Relaxed crystal structures

Rb2KNiF6 (I4/mmm), relaxed in r2SCAN+U:
{"group": "I4/mmm", "cell": {"a": 6.234, "c": 8.538}, "sites": [["Rb", "4d", 0, 0.5, 0.25], ["K", "2a", 0, 0, 0], ["Ni", "2b", 0, 0, 0.5], ["F", "4e", 0, 0, 0.2912], ["F", "8h", 0.2823, 0.2823, 0]]}

Rb2NaNiF6 (I4/mmm), relaxed in r2SCAN+U:
{"group": "I4/mmm", "cell": {"a": 5.827, "c": 8.525}, "sites": [["Rb", "4d", 0, 0.5, 0.25], ["Na", "2a", 0, 0, 0], ["Ni", "2b", 0, 0, 0.5], ["F", "4e", 0, 0, 0.2641], ["F", "8h", 0.2786, 0.2786, 0]]}

Rb3NiF6 (C2/m), relaxed in r2SCAN+U:
{"group": "C2/m", "cell": {"a": 11.246, "b": 5.976, "c": 11.195, "beta": 114.7}, "sites": [["Rb", "4i", 0.124, 0, 0.4027], ["Rb", "4i", 0.2877, 0, 0.7879], ["Rb", "4i", 0.3731, 0, 0.1471], ["Ni", "2a", 0, 0, 0], ["Ni", "2d", 0, 0.5, 0.5], ["F", "4g", 0, 0.2979, 0], ["F", "4i", 0.1272, 0, 0.9137], ["F", "4i", 0.1383, 0, 0.164], ["F", "4i", 0.3917, 0, 0.606], ["F", "8j", 0.1045, 0.2831, 0.6073]]}

Rb2LiNiF6 (C2/m), relaxed in r2SCAN+U:
{"group": "C2/m", "cell": {"a": 10.142, "b": 5.804, "c": 9.876, "beta": 107.77}, "sites": [["Rb", "4i", 0.1277, 0, 0.3822], ["Rb", "4i", 0.2849, 0, 0.8554], ["Li", "4i", 0.39, 0, 0.2197], ["Ni", "2a", 0, 0, 0], ["Ni", "2d", 0, 0.5, 0.5], ["F", "4i", 0.2025, 0, 0.1139], ["F", "4i", 0.3939, 0, 0.6148], ["F", "8j", 0.0357, 0.2253, 0.8861], ["F", "8j", 0.1141, 0.2771, 0.6253]]}

RbNa2NiF6 (P-1), relaxed in r2SCAN+U:
{"group": "P-1", "cell": {"a": 5.726, "b": 5.756, "c": 9.83, "alpha": 75.23, "beta": 73.18, "gamma": 60.88}, "sites": [["Rb", "2i", 0.1236, 0.1278, 0.6237], ["Na", "2i", 0.2615, 0.2519, 0.2256], ["Na", "2i", 0.3969, 0.3877, 0.8367], ["Ni", "1a", 0, 0, 0], ["Ni", "1h", 0.5, 0.5, 0.5], ["F", "2i", 0.0188, 0.7927, 0.8798], ["F", "2i", 0.1623, 0.604, 0.6156], ["F", "2i", 0.2181, 0.66, 0.1176], ["F", "2i", 0.3145, 0.0103, 0.8949], ["F", "2i", 0.3822, 0.8494, 0.3698], ["F", "2i", 0.4035, 0.375, 0.3839]]}

Rb2LiNiF6 (C2/m), relaxed in r2SCAN+U:
{"group": "C2/m", "cell": {"a": 10.224, "b": 5.711, "c": 10.133, "beta": 111.51}, "sites": [["Ni", "2a", 0, 0, 0], ["Ni", "2d", 0, 0.5, 0.5], ["Li", "4i", 0.2923, 0, 0.7549], ["Rb", "4i", 0.1251, 0, 0.3775], ["Rb", "4i", 0.3705, 0, 0.1251], ["F", "4i", 0.8947, 0, 0.107], ["F", "8j", 0.1196, 0.2412, 0.1202], ["F", "4i", 0.3803, 0, 0.6228], ["F", "8j", 0.6128, 0.2258, 0.613]]}

Rb2LiNiF6 (C2/m), relaxed in r2SCAN+U:
{"group": "C2/m", "cell": {"a": 10.164, "b": 5.604, "c": 11.186, "beta": 101.83}, "sites": [["Rb", "4i", 0.3033, 0, 0.3802], ["Rb", "4i", 0.3994, 0, 0.8168], ["Li", "4i", 0.2566, 0, 0.0403], ["Ni", "2a", 0, 0, 0], ["Ni", "2c", 0, 0, 0.5], ["F", "4i", 0.1452, 0, 0.1544], ["F", "4i", 0.165, 0, 0.5932], ["F", "8j", 0.0515, 0.2261, 0.4075], ["F", "8j", 0.1193, 0.2447, 0.9438]]}

RbLi2NiF6 (P-1), relaxed in r2SCAN+U:
{"group": "P-1", "cell": {"a": 5.308, "b": 5.236, "c": 10.774, "alpha": 95.32, "beta": 107.94, "gamma": 112.46}, "sites": [["Ni", "1a", 0, 0, 0], ["Ni", "1b", 0, 0, 0.5], ["Li", "2i", 0.5913, 0.2886, -0.0285], ["Li", "2i", 0.5574, 0.1591, 0.2092], ["Rb", "2i", 0.2433, 0.5609, 0.3317], ["F", "2i", 0.3879, 0.3639, 0.0907], ["F", "2i", 0.771, 0.0976, 0.1073], ["F", "2i", 0.2081, 0.8317, 0.1273], ["F", "2i", 0.2559, 0.0834, 0.4192], ["F", "2i", 0.7613, 0.0861, 0.3725], ["F", "2i", 0.8197, 0.6399, 0.4063]]}
